Relaxed surfaces of KHf4N5 (R-3m)

Miller indices refer to the conventional cell with roughly a = 3.2 Å, c = 42.0 Å. A slab's termination, or an adsorbate's site, needn't be the most stable one. Unless it was free, the lattice is the bulk crystal's, which may come from another functional.

A (0001) slab (8 Hf, 2 K and 10 N atoms), relaxed in r2SCAN+rVV10:
20
Lattice="3.2276 0 0 0 5.5904 0 0 0 29.7617" pbc="T T F"
K 0 0.074 7.855
N 0 1.834 9.942
N 1.614 4.683 9.891
Hf 0 3.712 10.788
Hf 1.614 0.939 10.873
N 1.614 2.805 12.299
N 0 5.578 12.322
Hf 0 1.868 13.622
Hf 1.614 4.653 13.609
N 1.614 0.932 14.881
N 0 3.727 14.881
Hf 0 5.586 16.14
Hf 1.614 2.801 16.153
N 0 1.876 17.439
N 1.614 4.649 17.462
Hf 1.614 0.924 18.889
Hf 0 3.742 18.974
N 0 0.029 19.82
N 1.614 2.77 19.871
K 0 1.79 21.907

A (1 0 -1 10) slab (20 Hf, 5 K and 25 N atoms), relaxed in r2SCAN+rVV10:
50
Lattice="3.2276 0 0 0 16.9853 0 0 0 25.6736" pbc="T T F"
K 1.614 6.222 7.636
N 0 8.652 7.794
Hf 1.614 9.844 8.067
N 0 11.719 8.157
N 0 14.725 8.211
N 0 0.868 8.284
Hf 1.614 13.182 8.315
N 0 3.828 8.445
Hf 1.614 2.475 8.467
Hf 1.614 16.296 8.461
N 1.614 10.042 10.146
K 0 7.746 10.38
Hf 0 11.343 10.432
N 1.614 13.07 10.421
Hf 0 4.236 10.532
Hf 0 14.727 10.542
Hf 0 0.804 10.617
N 1.614 2.474 10.583
N 1.614 16.258 10.595
N 1.614 5.527 10.771
N 0 11.599 12.52
N 0 0.826 12.837
N 0 4.034 12.83
K 1.614 9.319 12.837
Hf 1.614 12.926 12.777
N 0 14.604 12.843
Hf 1.614 16.219 12.792
Hf 1.614 2.419 12.882
Hf 1.614 5.711 12.897
N 0 7.039 13.153
N 1.614 13.11 14.903
Hf 0 0.848 15.056
N 1.614 2.38 15.079
Hf 0 3.91 15.131
Hf 0 14.402 15.141
N 1.614 16.164 15.09
Hf 0 7.295 15.241
N 1.614 5.567 15.253
K 0 10.891 15.293
N 1.614 8.596 15.527
Hf 1.614 2.342 17.212
N 0 14.809 17.229
Hf 1.614 16.163 17.206
N 0 0.784 17.39
Hf 1.614 5.455 17.359
N 0 3.912 17.462
N 0 6.918 17.517
Hf 1.614 8.793 17.606
N 0 9.985 17.879
K 1.614 12.416 18.038

A (10-17) slab (20 Hf, 5 K and 25 N atoms), relaxed in r2SCAN+rVV10 with the first 19 atoms held:
50
Lattice="3.2276 0 0 -1.6138 15.6277 0 0 0 28.3348" pbc="T T F"
Hf 0 5.254 11.953
N 1.614 6.859 12.241
Hf 0 8.537 12.496
N 1.614 9.815 12.934
K 0 12.128 12.897
N 1.614 14.441 12.86
Hf 1.614 0.092 13.299
N 0 1.769 13.553
Hf 1.614 3.374 13.842
N 0 4.897 14.167
Hf 1.614 6.421 14.493
N 0 8.026 14.781
Hf 1.614 9.703 15.036
K 1.614 13.295 15.437
N 0 15.608 15.4
N 0 10.981 15.475
Hf 0 1.258 15.839
N 1.614 2.936 16.094
Hf 0 4.541 16.382
K 0 10.793 6.16
N 1.614 12.472 7.528
Hf 0 13.542 8.163
N 1.614 15.287 8.574
Hf 1.614 1.087 8.954
N 0 2.618 9.072
Hf 1.614 4.123 9.569
N 0 5.675 9.686
K 1.614 10.81 9.922
Hf 1.614 7.233 10.101
N 0 13.273 10.233
N 0 8.537 10.382
Hf 1.614 14.508 10.756
N 1.614 0.61 11.007
Hf 0 2.243 11.369
N 1.614 3.742 11.676
N 1.614 6.057 16.663
Hf 0 7.551 16.952
N 1.614 9.151 17.314
Hf 0 10.963 17.599
N 0 1.284 17.957
N 1.614 12.152 18.061
Hf 1.614 2.579 18.201
K 0 14.653 18.634
N 0 4.124 18.671
Hf 1.614 5.665 18.764
N 0 7.159 19.231
Hf 1.614 8.741 19.372
N 0 10.083 19.729
Hf 1.614 11.942 20.2
N 0 12.961 20.658

A (10-17) slab (40 Hf, 10 K and 50 N atoms), relaxed in r2SCAN+rVV10:
100
Lattice="6.4552 0 0 -1.6138 15.6277 0 0 0 28.2607" pbc="T T F"
N 1.613 4.017 7.945
Hf 0.044 5.313 8.25
Hf 3.185 5.313 8.249
N 1.613 6.869 8.448
N 4.84 6.897 8.435
K 0.001 12.149 8.486
K 3.226 12.153 8.487
Hf -0.015 8.415 8.86
Hf 3.241 8.414 8.859
N 1.613 9.772 9.051
N 4.841 9.784 9.054
N 1.614 14.45 9.053
N 4.841 14.449 9.053
Hf 0 15.589 9.464
Hf 3.228 15.598 9.474
N -0.02 1.792 9.806
N 3.247 1.792 9.807
Hf 1.614 3.204 9.857
Hf 4.842 3.204 10.021
N 0.008 4.837 10.297
N 3.219 4.838 10.297
Hf 1.612 6.412 10.708
Hf 4.841 6.407 10.698
N 0.002 8.066 10.93
N 3.224 8.065 10.928
Hf 1.613 9.789 11.15
Hf 4.841 9.791 11.161
K 1.613 13.246 11.497
K 4.842 13.246 11.497
N -0.001 11.004 11.635
N 3.227 11.005 11.63
N 0 15.558 11.556
N 3.228 15.56 11.566
Hf 0.007 1.196 11.993
Hf 3.221 1.195 11.991
N 1.612 2.935 12.241
N 4.842 2.937 12.231
Hf 0.007 4.527 12.498
Hf 3.22 4.527 12.499
N 1.617 6.061 12.947
N 4.838 6.051 12.939
Hf -0.006 7.606 13.147
Hf 3.234 7.609 13.14
N 1.617 9.191 13.467
N 4.838 9.192 13.465
Hf 0.001 10.876 13.738
Hf 3.226 10.881 13.735
N -0.001 1.155 14.098
N 3.229 1.153 14.098
K 0 14.458 14.13
K 3.228 14.465 14.131
N 1.612 12.141 14.163
N 4.843 12.14 14.163
Hf 1.616 2.413 14.525
Hf 4.84 2.419 14.523
N 0.004 4.103 14.796
N 3.224 4.104 14.793
Hf 1.608 5.686 15.121
Hf 4.847 5.689 15.114
N 0.003 7.244 15.322
N 3.224 7.233 15.314
Hf 1.621 8.767 15.762
Hf 4.834 8.767 15.763
N -0.001 10.357 16.029
N 3.229 10.36 16.019
Hf 1.62 12.1 16.269
Hf 4.835 12.098 16.268
N 1.614 2.289 16.631
N 4.842 2.291 16.626
N 0 13.363 16.695
N 3.228 13.364 16.704
K 0 0.048 16.763
K 3.228 0.049 16.764
Hf 0 3.503 17.1
Hf 3.228 3.506 17.111
N 1.617 5.23 17.332
N 4.839 5.228 17.331
Hf 0 6.888 17.562
Hf 3.229 6.882 17.553
N 1.622 8.456 17.964
N 4.834 8.458 17.963
Hf -0.001 10.091 18.24
Hf 3.227 10.091 18.404
N 1.594 11.502 18.453
N 4.861 11.503 18.454
Hf 0 13.325 18.786
Hf 3.228 13.333 18.797
N 0 3.511 19.206
N 3.229 3.523 19.21
N 1.614 14.473 19.208
N 4.842 14.473 19.207
Hf 1.6 4.88 19.401
Hf 4.856 4.88 19.4
K 1.615 1.141 19.774
K 4.841 1.146 19.775
N 0.001 6.397 19.826
N 3.228 6.425 19.813
Hf 1.656 7.981 20.011
Hf 4.798 7.982 20.011
N 3.228 9.277 20.316

A (10-14) slab (16 Hf, 4 K and 20 N atoms), relaxed in r2SCAN+rVV10:
40
Lattice="3.2276 0 0 0 14.6826 0 0 0 28.3508" pbc="T T F"
N 0 0.597 7.684
Hf 1.614 1.529 8.322
N 0 3.222 9.152
K 0 13.271 9.228
Hf 1.614 4.478 9.779
N 0 6.003 10.2
N 1.614 0.87 10.37
Hf 1.614 7.408 10.845
Hf 0 1.959 11.07
N 0 8.863 11.301
N 1.614 3.657 11.707
Hf 1.614 10.414 11.93
Hf 0 5.159 12.374
N 0 11.66 12.387
K 1.614 13.908 12.665
N 1.614 6.689 12.773
N 0 1.536 13.169
Hf 0 8.112 13.478
Hf 1.614 2.699 13.809
N 1.614 9.671 13.884
N 0 4.302 14.467
Hf 0 11.274 14.542
Hf 1.614 5.861 14.873
N 1.614 12.437 15.182
N 0 7.285 15.578
K 0 0.065 15.686
N 1.614 2.313 15.964
Hf 1.614 8.814 15.977
Hf 0 3.559 16.421
N 0 10.316 16.644
N 1.614 5.11 17.05
Hf 1.614 12.014 17.281
Hf 0 6.565 17.506
N 0 13.103 17.981
N 1.614 7.97 18.15
Hf 0 9.495 18.572
K 1.614 0.702 19.123
N 1.614 10.751 19.199
Hf 0 12.444 20.029
N 1.614 13.376 20.667
